Relaxed structures from a DFT study of Mn substituting for Al at the metastable form of the coincidence interface of RuAl(110) with O-terminated α-quartz SiO2(0001)

They can include metastable forms and reference structures, such as a clean host or a free molecule. Learned potentials proposed many of the starting structures, and made any amorphous part.

A slab (Al65MnO72Ru66Si30, net moment 7.7 μB), relaxed in r2SCAN with the first 38 atoms held:
234
Lattice="0 8.4365 0 -14.9137 0 0 0 0 36.83" pbc="T T F"
Si -7.109 1.477 15.143
Si -12.149 1.539 15.18
Si -4.589 5.694 15.153
Si -9.642 5.775 15.157
Si -14.53 5.957 15.245
Si -2.191 1.655 15.305
O -5.841 2.028 15.995
O -3.254 6.054 16.011
O -13.243 0.809 16.136
O -10.845 1.827 16.102
O -10.687 4.999 16.139
O -5.65 5.104 16.231
O -13.221 6.101 16.18
O -8.434 6.204 16.172
O -8.008 0.705 16.287
O -0.905 1.721 16.315
O -3.345 1.263 16.419
O -0.666 5.483 16.441
Al -2.251 5.518 17.443
Al -5.066 1.272 17.483
Al -14.29 1.354 17.501
Ru -9.938 3.483 17.603
Ru -6.444 3.463 17.618
Al -10.987 1.09 17.748
Al -8.128 5.328 17.744
Al -11.145 5.762 17.732
Ru -9.379 7.643 17.661
Ru -12.75 7.711 17.687
Ru -3.587 7.673 17.713
Al -8.199 1.656 17.82
Ru -0.695 3.489 17.815
Al -14.022 5.457 17.786
Ru -6.732 7.784 17.778
Al -2.129 1.328 17.915
Ru -3.637 3.45 17.902
Al -5.231 5.747 17.865
Ru -0.716 7.587 17.907
Ru -12.616 3.34 17.99
O -3.82 2.892 6.539
O -10.694 7.766 6.499
O -8.729 2.831 6.586
O -1.264 7.032 6.573
O -6.33 7.067 6.593
O -13.498 3.034 6.666
O -9.627 2.01 7.65
O -4.757 2.113 7.598
O -12.019 5.124 7.567
O -2.284 6.342 7.617
O -7.225 6.279 7.683
O -12.544 6.459 7.762
Si -13.148 3.914 7.931
Si -11.3 7.564 7.98
Si -8.735 3.277 8.139
Si -3.82 3.349 8.089
Si -6.302 7.538 8.138
Si -1.308 7.548 8.105
O -1.893 0.547 8.484
O -12.092 0.378 8.632
O -4.467 4.713 8.588
O -6.962 0.452 8.654
O -9.453 4.585 8.673
O -14.401 4.665 8.664
O -12.458 2.996 9.101
O -7.483 2.982 9.122
O -2.606 3 9.09
O -10.189 7.08 9.074
O -5.051 7.221 9.111
O -0.147 7.215 9.167
Si -12.056 1.57 9.707
Si -2.029 1.614 9.683
Si -4.546 5.823 9.748
Si -6.996 1.593 9.786
Si -14.495 5.814 9.769
Si -9.588 5.758 9.759
O -10.559 1.694 10.328
O -0.613 1.909 10.381
O -8.134 6.032 10.435
O -5.542 1.826 10.46
O -13.072 6.061 10.487
O -3.117 6.085 10.458
O -3.045 1.03 10.81
O -8.038 1.142 10.942
O -13.061 1.202 10.947
O -5.604 5.308 10.86
O -0.61 5.371 10.947
O -10.581 5.279 10.954
Si -9.538 1.324 11.506
Si -4.47 1.254 11.524
Si -7.06 5.506 11.522
Si -14.528 1.446 11.556
Si -12.029 5.562 11.596
Si -2.06 5.598 11.58
O -4.972 8.287 12.148
O -7.489 4.096 12.196
O -2.527 4.18 12.2
O -9.948 8.375 12.235
O -0.193 0.101 12.255
O -12.523 4.219 12.347
O -9.568 2.527 12.596
O -4.301 2.311 12.748
O -14.514 2.571 12.731
O -6.953 6.622 12.694
O -11.962 6.726 12.716
O -2 6.704 12.778
Si -8.537 3.542 13.297
Si -3.448 3.535 13.341
Si -5.947 7.715 13.303
Si -10.984 7.83 13.339
Si -13.544 3.64 13.443
Si -1.098 7.883 13.409
O -6.798 0.495 13.923
O -11.862 0.62 13.9
O -4.43 4.652 13.943
O -9.295 4.821 13.919
O -14.431 4.823 14.111
O -2.048 0.527 14.164
O -7.825 2.78 14.525
O -5.089 7.087 14.512
O -2.516 3.05 14.593
O -10.2 7.173 14.586
O -0.129 7.316 14.581
O -12.749 2.947 14.667
Ru -6.612 1.346 19.706
Ru -12.629 1.456 19.653
Ru -3.616 5.537 19.719
Ru -9.619 5.591 19.741
Ru -0.627 1.336 19.805
Ru -9.633 1.36 19.78
Ru -3.715 1.395 19.789
Al -8.133 3.476 19.763
Ru -12.594 5.538 19.766
Ru -6.674 5.6 19.783
Ru -0.725 5.641 19.752
Al -11.117 7.683 19.75
Al -5.125 7.684 19.807
Al -14.216 3.523 19.939
Al -10.998 3.501 19.915
Al -5.222 3.501 19.86
Al -2.121 3.451 19.905
Al -14.036 7.693 19.859
Al -8.156 7.698 19.858
Al -2.236 7.737 19.887
Al -8.11 1.345 21.875
Al -14.082 1.366 21.926
Al -11.138 1.379 21.882
Al -5.173 1.374 21.916
Al -2.175 1.357 21.905
Ru -12.609 3.483 21.933
Ru -9.584 3.465 21.939
Ru -6.671 3.482 21.916
Ru -3.666 3.469 21.936
Al -14.117 5.591 21.902
Al -11.097 5.575 21.897
Al -8.157 5.606 21.901
Al -5.13 5.575 21.876
Al -2.182 5.592 21.926
Ru -12.59 7.69 21.895
Ru -9.65 7.702 21.901
Ru -6.63 7.686 21.915
Ru -3.677 7.694 21.931
Ru -0.672 7.694 21.933
Ru -0.696 3.474 21.988
Ru -12.605 1.365 24.012
Ru -9.63 1.378 24
Ru -6.645 1.37 24.017
Ru -3.656 1.37 24.032
Ru -0.691 1.376 24.036
Al -11.122 3.478 24.035
Al -5.153 3.469 24.029
Ru -12.612 5.583 24.001
Ru -9.624 5.573 24.023
Ru -6.634 5.574 24.004
Ru -3.67 5.58 24.035
Ru -0.687 5.575 24.037
Al -14.098 7.694 24.034
Al -11.127 7.69 24.016
Al -8.149 7.691 23.997
Al -5.145 7.696 24.028
Al -2.167 7.69 24.039
Al -14.086 3.473 24.065
Al -8.122 3.476 24.066
Al -2.195 3.476 24.087
Al -14.107 1.365 26.108
Al -11.124 1.378 26.089
Al -8.129 1.356 26.073
Al -5.15 1.363 26.116
Al -14.098 5.585 26.1
Al -11.135 5.575 26.086
Al -8.092 5.589 26.098
Al -5.172 5.579 26.12
Ru -12.612 7.697 26.143
Ru -9.659 7.688 26.12
Ru -6.636 7.692 26.096
Ru -3.657 7.695 26.14
Al -2.181 1.367 26.171
Ru -12.592 3.475 26.169
Ru -9.573 3.483 26.206
Ru -6.654 3.466 26.202
Ru -3.681 3.468 26.201
Ru -0.705 3.473 26.198
Al -2.191 5.579 26.166
Ru -0.68 7.691 26.157
Al -8.163 7.724 28.058
Ru -9.656 1.345 28.208
Ru -6.657 1.361 28.231
Al -14.106 3.474 28.213
Ru -9.659 5.626 28.202
Al -14.055 7.699 28.216
Al -5.157 7.654 28.173
Al -2.197 7.684 28.201
Ru -0.648 1.322 28.328
Ru -12.591 1.394 28.275
Ru -3.716 1.35 28.343
Al -11 3.481 28.276
Al -5.197 3.489 28.314
Mn -2.188 3.485 28.291
Ru -12.584 5.564 28.267
Ru -6.663 5.626 28.326
Ru -3.711 5.585 28.277
Ru -0.63 5.626 28.297
Al -11.22 7.703 28.274
Ru -8.081 3.489 28.417
Al -2.184 5.507 30.119
Al -5.248 0.926 30.226
Al -2.173 1.444 30.16
Al -8.199 1.525 30.223
Ru -6.979 7.567 30.164
Ru -9.545 7.695 30.243
Ru -11.054 1.295 30.276
Al -14.054 1.699 30.282
Ru -12.387 3.49 30.323
Al -14.061 5.268 30.264
Al -8.323 5.267 30.281
Ru -11.048 5.689 30.27

A slab (Al65MnO72Ru66Si30, net moment 7.6 μB), relaxed in r2SCAN with the first 38 atoms held:
234
Lattice="0 8.4365 0 -14.9137 0 0 0 0 36.83" pbc="T T F"
Si -7.109 1.477 15.143
Si -12.149 1.539 15.18
Si -4.589 5.694 15.153
Si -9.642 5.775 15.157
Si -14.53 5.957 15.245
Si -2.191 1.655 15.305
O -5.841 2.028 15.995
O -3.254 6.054 16.011
O -13.243 0.809 16.136
O -10.845 1.827 16.102
O -10.687 4.999 16.139
O -5.65 5.104 16.231
O -13.221 6.101 16.18
O -8.434 6.204 16.172
O -8.008 0.705 16.287
O -0.905 1.721 16.315
O -3.345 1.263 16.419
O -0.666 5.483 16.441
Al -2.251 5.518 17.443
Al -5.066 1.272 17.483
Al -14.29 1.354 17.501
Ru -9.938 3.483 17.603
Ru -6.444 3.463 17.618
Al -10.987 1.09 17.748
Al -8.128 5.328 17.744
Al -11.145 5.762 17.732
Ru -9.379 7.643 17.661
Ru -12.75 7.711 17.687
Ru -3.587 7.673 17.713
Al -8.199 1.656 17.82
Ru -0.695 3.489 17.815
Al -14.022 5.457 17.786
Ru -6.732 7.784 17.778
Al -2.129 1.328 17.915
Ru -3.637 3.45 17.902
Al -5.231 5.747 17.865
Ru -0.716 7.587 17.907
Ru -12.616 3.34 17.99
O -3.821 2.891 6.539
O -10.695 7.763 6.5
O -8.73 2.829 6.588
O -1.264 7.032 6.573
O -6.33 7.069 6.592
O -13.502 3.03 6.668
O -4.758 2.113 7.6
O -12.023 5.123 7.562
O -2.283 6.343 7.617
O -9.629 2.01 7.651
O -7.225 6.28 7.682
O -12.547 6.458 7.765
Si -13.149 3.914 7.931
Si -11.302 7.563 7.981
Si -8.737 3.277 8.14
Si -3.821 3.35 8.089
Si -6.302 7.539 8.137
Si -1.307 7.548 8.105
O -1.893 0.548 8.483
O -12.093 0.377 8.633
O -4.468 4.713 8.588
O -6.962 0.453 8.655
O -9.454 4.586 8.672
O -14.401 4.665 8.665
O -12.458 2.996 9.1
O -7.485 2.982 9.124
O -2.607 3.001 9.09
O -10.19 7.081 9.075
O -5.051 7.221 9.111
O -0.147 7.215 9.167
Si -12.057 1.571 9.707
Si -2.03 1.615 9.683
Si -4.547 5.823 9.748
Si -6.997 1.594 9.787
Si -14.495 5.815 9.769
Si -9.589 5.758 9.759
O -10.56 1.694 10.328
O -0.614 1.909 10.382
O -8.135 6.031 10.435
O -5.543 1.827 10.461
O -13.072 6.062 10.488
O -3.117 6.085 10.458
O -3.046 1.03 10.809
O -8.038 1.141 10.942
O -13.062 1.203 10.948
O -5.605 5.308 10.86
O -0.61 5.371 10.947
O -10.582 5.278 10.954
Si -9.539 1.323 11.506
Si -4.47 1.254 11.524
Si -7.061 5.506 11.523
Si -14.528 1.446 11.556
Si -12.03 5.561 11.596
Si -2.06 5.599 11.58
O -4.973 8.287 12.148
O -7.489 4.095 12.196
O -2.527 4.18 12.2
O -9.949 8.375 12.235
O -0.192 0.1 12.255
O -12.524 4.218 12.346
O -9.568 2.526 12.596
O -4.301 2.311 12.748
O -14.515 2.57 12.732
O -6.953 6.622 12.694
O -11.962 6.725 12.718
O -2 6.704 12.778
Si -8.537 3.542 13.297
Si -3.448 3.535 13.341
Si -5.948 7.715 13.303
Si -10.984 7.83 13.34
Si -13.545 3.64 13.443
Si -1.098 7.883 13.409
O -6.798 0.495 13.923
O -11.863 0.619 13.9
O -4.43 4.652 13.942
O -9.295 4.821 13.919
O -14.431 4.823 14.111
O -2.048 0.528 14.164
O -7.825 2.78 14.526
O -5.09 7.087 14.512
O -2.517 3.05 14.593
O -10.2 7.173 14.587
O -0.129 7.316 14.581
O -12.749 2.947 14.666
Ru -6.612 1.345 19.707
Ru -12.63 1.457 19.652
Ru -3.617 5.539 19.719
Ru -9.618 5.59 19.741
Ru -0.627 1.334 19.805
Ru -9.633 1.36 19.78
Ru -3.715 1.394 19.788
Al -8.132 3.476 19.763
Ru -12.594 5.538 19.766
Ru -6.674 5.6 19.783
Ru -0.725 5.643 19.752
Al -11.115 7.683 19.751
Al -5.126 7.683 19.807
Al -14.217 3.523 19.94
Al -10.998 3.502 19.914
Al -5.222 3.501 19.861
Al -2.121 3.451 19.905
Al -14.035 7.693 19.857
Al -8.157 7.698 19.859
Al -2.237 7.737 19.888
Al -8.109 1.347 21.876
Al -14.083 1.367 21.926
Al -11.138 1.38 21.881
Al -5.173 1.375 21.917
Al -2.176 1.358 21.906
Ru -12.608 3.483 21.931
Ru -9.584 3.466 21.936
Ru -6.669 3.483 21.918
Ru -3.666 3.469 21.938
Al -14.117 5.59 21.902
Al -11.096 5.576 21.896
Al -8.155 5.606 21.902
Al -5.13 5.576 21.878
Al -2.183 5.591 21.926
Ru -12.589 7.691 21.893
Ru -9.649 7.703 21.905
Ru -6.63 7.687 21.915
Ru -3.679 7.694 21.93
Ru -0.671 7.693 21.93
Ru -0.697 3.474 21.989
Ru -12.604 1.367 24.01
Ru -9.63 1.374 23.999
Ru -6.644 1.373 24.02
Ru -3.656 1.357 24.035
Ru -0.691 1.363 24.036
Al -11.115 3.478 24.028
Al -5.144 3.469 24.037
Ru -12.612 5.582 24
Ru -9.623 5.577 24.024
Ru -6.633 5.572 24.008
Ru -3.67 5.594 24.037
Ru -0.687 5.587 24.036
Al -14.092 7.695 24.028
Al -11.135 7.69 24.019
Al -8.141 7.692 24.004
Al -5.153 7.697 24.027
Al -2.165 7.69 24.039
Al -14.09 3.473 24.063
Al -8.128 3.476 24.061
Al -2.198 3.477 24.081
Al -14.104 1.369 26.105
Al -11.127 1.374 26.089
Al -8.131 1.352 26.073
Al -5.149 1.369 26.122
Al -14.097 5.586 26.097
Al -11.137 5.581 26.087
Al -8.093 5.596 26.102
Al -5.172 5.576 26.126
Ru -9.663 7.688 26.114
Ru -6.62 7.691 26.112
Al -2.186 1.377 26.173
Ru -12.578 3.476 26.155
Ru -9.574 3.485 26.207
Ru -6.669 3.467 26.194
Ru -3.693 3.474 26.183
Ru -0.683 3.474 26.167
Al -2.192 5.574 26.168
Ru -12.629 7.698 26.152
Ru -3.637 7.697 26.158
Ru -0.705 7.696 26.182
Al -8.179 7.728 28.05
Ru -6.664 1.345 28.233
Ru -9.661 1.351 28.208
Al -14.059 3.474 28.189
Al -2.149 3.482 28.213
Ru -9.661 5.624 28.205
Al -14.102 7.697 28.231
Al -5.082 7.656 28.193
Ru -12.596 1.384 28.281
Ru -0.647 1.367 28.317
Al -11.014 3.482 28.271
Al -5.275 3.487 28.311
Ru -3.717 5.516 28.286
Ru -12.587 5.572 28.271
Ru -0.627 5.58 28.287
Ru -6.66 5.651 28.345
Al -11.22 7.703 28.271
Mn -2.199 7.678 28.289
Ru -3.72 1.43 28.358
Ru -8.088 3.491 28.417
Al -2.178 5.65 30.116
Ru -6.973 7.553 30.142
Al -5.254 0.933 30.229
Al -2.16 1.287 30.157
Al -8.206 1.532 30.224
Ru -9.536 7.695 30.243
Ru -11.055 1.29 30.278
Al -14.064 1.729 30.28
Ru -12.376 3.493 30.331
Al -14.074 5.241 30.26
Al -8.337 5.254 30.289
Ru -11.047 5.698 30.274

A slab (Al65MnO72Ru66Si30, net moment 7.5 μB), relaxed in r2SCAN with the first 38 atoms held:
234
Lattice="0 8.4365 0 -14.9137 0 0 0 0 36.83" pbc="T T F"
Si -7.109 1.477 15.143
Si -12.149 1.539 15.18
Si -4.589 5.694 15.153
Si -9.642 5.775 15.157
Si -14.53 5.957 15.245
Si -2.191 1.655 15.305
O -5.841 2.028 15.995
O -3.254 6.054 16.011
O -13.243 0.809 16.136
O -10.845 1.827 16.102
O -10.687 4.999 16.139
O -5.65 5.104 16.231
O -13.221 6.101 16.18
O -8.434 6.204 16.172
O -8.008 0.705 16.287
O -0.905 1.721 16.315
O -3.345 1.263 16.419
O -0.666 5.483 16.441
Al -2.251 5.518 17.443
Al -5.066 1.272 17.483
Al -14.29 1.354 17.501
Ru -9.938 3.483 17.603
Ru -6.444 3.463 17.618
Al -10.987 1.09 17.748
Al -8.128 5.328 17.744
Al -11.145 5.762 17.732
Ru -9.379 7.643 17.661
Ru -12.75 7.711 17.687
Ru -3.587 7.673 17.713
Al -8.199 1.656 17.82
Ru -0.695 3.489 17.815
Al -14.022 5.457 17.786
Ru -6.732 7.784 17.778
Al -2.129 1.328 17.915
Ru -3.637 3.45 17.902
Al -5.231 5.747 17.865
Ru -0.716 7.587 17.907
Ru -12.616 3.34 17.99
O -3.821 2.892 6.538
O -10.694 7.759 6.499
O -8.727 2.834 6.585
O -1.264 7.031 6.573
O -6.332 7.066 6.594
O -13.506 3.023 6.67
O -9.626 2.01 7.646
O -4.758 2.113 7.598
O -12.028 5.121 7.551
O -2.283 6.342 7.617
O -7.227 6.279 7.686
O -12.547 6.455 7.769
Si -13.152 3.911 7.929
Si -11.302 7.56 7.981
Si -8.737 3.277 8.139
Si -3.821 3.35 8.088
Si -6.302 7.538 8.138
Si -1.307 7.548 8.105
O -1.893 0.547 8.483
O -12.092 0.375 8.632
O -4.467 4.713 8.588
O -6.961 0.453 8.654
O -9.458 4.583 8.675
O -14.402 4.664 8.666
O -12.458 2.994 9.098
O -7.486 2.983 9.123
O -2.606 3 9.089
O -10.188 7.079 9.074
O -5.051 7.221 9.111
O -0.147 7.214 9.167
Si -12.057 1.569 9.705
Si -2.03 1.614 9.683
Si -4.546 5.822 9.748
Si -6.997 1.594 9.787
Si -14.494 5.814 9.769
Si -9.588 5.757 9.76
O -10.56 1.693 10.327
O -0.613 1.909 10.381
O -8.133 6.03 10.434
O -5.543 1.827 10.461
O -13.071 6.061 10.488
O -3.116 6.084 10.457
O -3.046 1.03 10.809
O -8.038 1.141 10.941
O -13.062 1.202 10.947
O -5.604 5.308 10.861
O -0.609 5.371 10.948
O -10.58 5.28 10.957
Si -9.539 1.323 11.506
Si -4.47 1.254 11.524
Si -7.059 5.505 11.523
Si -14.528 1.446 11.556
Si -12.029 5.562 11.598
Si -2.059 5.599 11.579
O -4.973 8.287 12.148
O -7.488 4.095 12.197
O -2.526 4.18 12.2
O -9.948 8.375 12.235
O -0.192 0.1 12.255
O -12.523 4.219 12.347
O -9.568 2.527 12.595
O -4.3 2.311 12.748
O -14.514 2.571 12.731
O -6.953 6.622 12.693
O -11.963 6.726 12.718
O -2 6.704 12.777
Si -8.537 3.542 13.297
Si -3.447 3.536 13.341
Si -5.948 7.715 13.303
Si -10.984 7.83 13.34
Si -13.544 3.64 13.443
Si -1.098 7.883 13.409
O -6.798 0.495 13.923
O -11.862 0.62 13.9
O -4.43 4.652 13.942
O -9.295 4.821 13.919
O -14.431 4.823 14.111
O -2.047 0.528 14.164
O -7.826 2.78 14.526
O -5.09 7.087 14.512
O -2.517 3.05 14.593
O -10.2 7.173 14.587
O -0.129 7.316 14.581
O -12.749 2.947 14.667
Ru -6.612 1.345 19.707
Ru -12.629 1.457 19.653
Ru -3.616 5.538 19.718
Ru -9.618 5.591 19.741
Ru -0.626 1.335 19.805
Ru -9.633 1.36 19.78
Ru -3.716 1.395 19.788
Al -8.132 3.476 19.766
Ru -12.594 5.538 19.766
Ru -6.673 5.6 19.784
Ru -0.726 5.642 19.751
Al -11.116 7.683 19.751
Al -5.126 7.683 19.808
Al -2.121 3.45 19.906
Al -14.217 3.523 19.938
Al -10.998 3.501 19.914
Al -5.223 3.501 19.861
Al -14.033 7.692 19.856
Al -8.156 7.698 19.859
Al -2.237 7.738 19.886
Al -8.109 1.347 21.877
Al -14.082 1.367 21.925
Al -11.137 1.38 21.883
Al -5.172 1.374 21.919
Al -2.176 1.357 21.906
Ru -12.609 3.482 21.93
Ru -9.584 3.465 21.938
Ru -6.666 3.483 21.921
Ru -3.667 3.469 21.94
Al -14.115 5.59 21.9
Al -11.096 5.576 21.895
Al -8.156 5.605 21.902
Al -5.129 5.576 21.879
Al -2.184 5.591 21.927
Ru -12.589 7.691 21.895
Ru -9.649 7.703 21.903
Ru -6.631 7.687 21.916
Ru -3.677 7.694 21.928
Ru -0.668 7.694 21.926
Ru -0.696 3.474 21.988
Ru -12.605 1.365 24.012
Ru -9.63 1.376 24.002
Ru -6.643 1.364 24.023
Ru -3.656 1.357 24.038
Ru -0.69 1.372 24.032
Al -11.121 3.477 24.029
Al -5.149 3.469 24.039
Ru -12.612 5.584 23.999
Ru -9.624 5.574 24.023
Ru -6.633 5.579 24.009
Ru -3.67 5.592 24.041
Ru -0.684 5.579 24.029
Al -14.099 7.695 24.034
Al -11.127 7.69 24.02
Al -8.15 7.691 23.999
Al -5.147 7.695 24.024
Al -2.156 7.689 24.027
Al -14.086 3.473 24.064
Al -8.122 3.475 24.062
Al -2.197 3.477 24.085
Al -8.131 1.35 26.073
Al -14.109 1.365 26.111
Al -11.127 1.373 26.091
Al -5.147 1.372 26.131
Al -14.099 5.588 26.102
Al -11.137 5.58 26.085
Al -8.096 5.593 26.094
Al -5.173 5.571 26.134
Ru -12.618 7.699 26.147
Ru -9.654 7.688 26.124
Ru -6.61 7.691 26.12
Ru -3.666 7.692 26.148
Al -2.177 1.373 26.166
Ru -12.584 3.476 26.163
Ru -9.579 3.482 26.202
Ru -6.67 3.462 26.203
Ru -3.689 3.472 26.186
Ru -0.68 3.476 26.168
Al -2.183 5.574 26.159
Ru -0.692 7.693 26.155
Al -8.155 7.717 28.067
Ru -9.653 1.347 28.211
Ru -6.665 1.357 28.23
Al -14.086 3.479 28.201
Al -2.146 3.486 28.199
Ru -9.661 5.625 28.205
Al -14.075 7.7 28.213
Mn -5.131 7.66 28.225
Al -2.212 7.692 28.199
Ru -0.65 1.343 28.345
Ru -12.596 1.392 28.28
Al -11.014 3.48 28.269
Al -5.231 3.489 28.304
Ru -12.585 5.57 28.268
Ru -6.664 5.619 28.315
Ru -3.707 5.559 28.288
Ru -0.634 5.613 28.316
Al -11.222 7.706 28.271
Ru -3.704 1.396 28.357
Ru -8.111 3.493 28.41
Al -2.197 5.576 30.13
Al -5.242 0.936 30.221
Al -2.167 1.391 30.176
Al -8.203 1.546 30.232
Ru -6.985 7.591 30.186
Ru -9.544 7.698 30.241
Ru -11.057 1.298 30.278
Al -14.049 1.719 30.291
Ru -12.373 3.496 30.33
Al -14.05 5.264 30.268
Al -8.305 5.288 30.277
Ru -11.049 5.697 30.268

A slab (Al65MnO72Ru66Si30, net moment 10.4 μB), relaxed in r2SCAN with the first 38 atoms held:
234
Lattice="0 8.4365 0 -14.9137 0 0 0 0 36.83" pbc="T T F"
Si -7.109 1.477 15.143
Si -12.149 1.539 15.18
Si -4.589 5.694 15.153
Si -9.642 5.775 15.157
Si -14.53 5.957 15.245
Si -2.191 1.655 15.305
O -5.841 2.028 15.995
O -3.254 6.054 16.011
O -13.243 0.809 16.136
O -10.845 1.827 16.102
O -10.687 4.999 16.139
O -5.65 5.104 16.231
O -13.221 6.101 16.18
O -8.434 6.204 16.172
O -8.008 0.705 16.287
O -0.905 1.721 16.315
O -3.345 1.263 16.419
O -0.666 5.483 16.441
Al -2.251 5.518 17.443
Al -5.066 1.272 17.483
Al -14.29 1.354 17.501
Ru -9.938 3.483 17.603
Ru -6.444 3.463 17.618
Al -10.987 1.09 17.748
Al -8.128 5.328 17.744
Al -11.145 5.762 17.732
Ru -9.379 7.643 17.661
Ru -12.75 7.711 17.687
Ru -3.587 7.673 17.713
Al -8.199 1.656 17.82
Ru -0.695 3.489 17.815
Al -14.022 5.457 17.786
Ru -6.732 7.784 17.778
Al -2.129 1.328 17.915
Ru -3.637 3.45 17.902
Al -5.231 5.747 17.865
Ru -0.716 7.587 17.907
Ru -12.616 3.34 17.99
O -3.821 2.892 6.539
O -10.693 7.763 6.499
O -8.732 2.832 6.587
O -1.264 7.031 6.573
O -6.331 7.067 6.593
O -13.499 3.033 6.666
O -4.758 2.113 7.599
O -12.02 5.123 7.565
O -2.283 6.342 7.618
O -9.63 2.012 7.65
O -7.226 6.279 7.684
O -12.544 6.458 7.764
Si -13.149 3.914 7.931
Si -11.3 7.564 7.981
Si -8.737 3.278 8.14
Si -3.821 3.35 8.089
Si -6.303 7.538 8.138
Si -1.307 7.548 8.105
O -1.893 0.548 8.483
O -12.093 0.377 8.632
O -4.468 4.713 8.589
O -6.963 0.452 8.654
O -9.454 4.587 8.673
O -14.401 4.666 8.665
O -12.459 2.996 9.101
O -7.485 2.982 9.123
O -2.606 3.001 9.09
O -10.189 7.081 9.076
O -5.052 7.221 9.111
O -0.147 7.215 9.167
Si -12.057 1.57 9.706
Si -2.03 1.615 9.683
Si -4.547 5.823 9.748
Si -6.998 1.594 9.787
Si -14.494 5.815 9.77
Si -9.588 5.759 9.76
O -10.56 1.695 10.328
O -0.614 1.909 10.382
O -8.134 6.031 10.436
O -5.544 1.826 10.461
O -13.072 6.062 10.487
O -3.117 6.085 10.458
O -3.047 1.03 10.809
O -8.039 1.142 10.942
O -13.062 1.202 10.947
O -5.604 5.308 10.861
O -0.61 5.371 10.947
O -10.581 5.279 10.955
Si -9.539 1.324 11.506
Si -4.471 1.254 11.524
Si -7.06 5.505 11.523
Si -14.528 1.446 11.556
Si -12.029 5.561 11.597
Si -2.06 5.598 11.58
O -4.973 8.287 12.148
O -7.489 4.095 12.196
O -2.527 4.18 12.199
O -9.949 8.375 12.235
O -0.193 0.1 12.255
O -12.524 4.218 12.346
O -9.569 2.527 12.596
O -4.301 2.311 12.748
O -14.515 2.57 12.732
O -6.952 6.621 12.695
O -11.962 6.725 12.718
O -2 6.704 12.778
Si -8.537 3.542 13.297
Si -3.448 3.535 13.341
Si -5.947 7.715 13.303
Si -10.984 7.83 13.34
Si -13.544 3.64 13.443
Si -1.098 7.883 13.409
O -6.798 0.495 13.923
O -11.863 0.619 13.9
O -4.43 4.652 13.942
O -9.295 4.821 13.919
O -14.431 4.824 14.111
O -2.048 0.527 14.165
O -7.825 2.78 14.526
O -5.089 7.087 14.512
O -2.516 3.05 14.592
O -10.2 7.173 14.587
O -0.129 7.316 14.581
O -12.749 2.947 14.667
Ru -6.613 1.347 19.707
Ru -12.629 1.455 19.654
Ru -3.618 5.542 19.722
Ru -9.618 5.59 19.741
Ru -0.627 1.335 19.805
Ru -9.632 1.36 19.78
Ru -3.714 1.392 19.792
Al -8.132 3.476 19.764
Ru -12.594 5.538 19.766
Ru -6.674 5.599 19.784
Ru -0.726 5.641 19.75
Al -11.115 7.683 19.751
Al -5.127 7.685 19.806
Al -14.216 3.522 19.938
Al -10.998 3.501 19.915
Al -5.22 3.5 19.858
Al -2.126 3.451 19.9
Al -14.035 7.693 19.856
Al -8.155 7.698 19.858
Al -2.238 7.737 19.887
Al -8.108 1.347 21.876
Al -14.081 1.367 21.923
Al -11.137 1.378 21.882
Al -5.174 1.375 21.917
Al -2.178 1.357 21.905
Ru -12.607 3.482 21.932
Ru -9.584 3.465 21.939
Ru -6.668 3.483 21.918
Ru -3.667 3.469 21.938
Al -14.118 5.589 21.9
Al -11.094 5.576 21.896
Al -8.155 5.605 21.903
Al -5.132 5.576 21.878
Al -2.184 5.592 21.924
Ru -12.591 7.689 21.891
Ru -9.646 7.702 21.903
Ru -6.63 7.687 21.917
Ru -3.679 7.694 21.931
Ru -0.672 7.694 21.929
Ru -0.698 3.473 21.985
Ru -12.605 1.366 24.011
Ru -9.627 1.374 24
Ru -6.644 1.372 24.023
Ru -3.659 1.363 24.032
Ru -0.69 1.37 24.028
Al -11.116 3.477 24.034
Al -5.148 3.469 24.038
Ru -12.612 5.581 23.998
Ru -9.622 5.575 24.024
Ru -6.632 5.572 24.01
Ru -3.67 5.587 24.032
Ru -0.688 5.58 24.03
Al -14.096 7.694 24.03
Al -11.135 7.69 24.008
Al -8.139 7.691 24.004
Al -5.15 7.696 24.031
Al -2.168 7.69 24.039
Al -14.089 3.473 24.062
Al -8.124 3.475 24.065
Al -2.196 3.476 24.083
Al -14.11 1.365 26.109
Al -11.124 1.379 26.089
Al -8.127 1.352 26.081
Al -5.158 1.367 26.133
Al -14.098 5.585 26.1
Al -11.139 5.573 26.083
Al -8.088 5.592 26.103
Al -5.168 5.576 26.13
Ru -12.618 7.698 26.145
Ru -9.671 7.688 26.101
Ru -6.622 7.697 26.116
Ru -3.658 7.695 26.14
Ru -0.683 7.691 26.148
Al -2.176 1.371 26.159
Ru -12.585 3.473 26.162
Ru -9.567 3.481 26.213
Ru -6.664 3.461 26.206
Ru -3.694 3.47 26.179
Ru -0.682 3.476 26.165
Al -2.193 5.576 26.167
Al -8.206 7.693 28.019
Ru -9.656 1.346 28.212
Al -14.088 3.472 28.197
Al -2.155 3.481 28.194
Ru -9.667 5.613 28.199
Al -14.078 7.7 28.211
Al -5.089 7.672 28.221
Al -2.197 7.682 28.185
Ru -6.667 1.315 28.3
Ru -0.656 1.339 28.345
Ru -12.593 1.389 28.274
Ru -3.705 1.394 28.331
Al -11.012 3.475 28.269
Al -5.245 3.479 28.312
Ru -3.714 5.546 28.308
Ru -12.587 5.567 28.268
Ru -6.647 5.648 28.328
Ru -0.632 5.607 28.313
Al -11.217 7.701 28.269
Ru -8.082 3.49 28.43
Al -2.182 5.58 30.133
Ru -7.011 7.683 30.107
Al -2.196 1.365 30.177
Ru -9.534 7.707 30.245
Ru -11.06 1.287 30.279
Al -8.257 1.624 30.27
Al -14.057 1.711 30.279
Ru -12.374 3.482 30.326
Al -14.05 5.254 30.267
Al -8.312 5.302 30.261
Ru -11.055 5.689 30.27
Mn -5.183 1.077 30.377
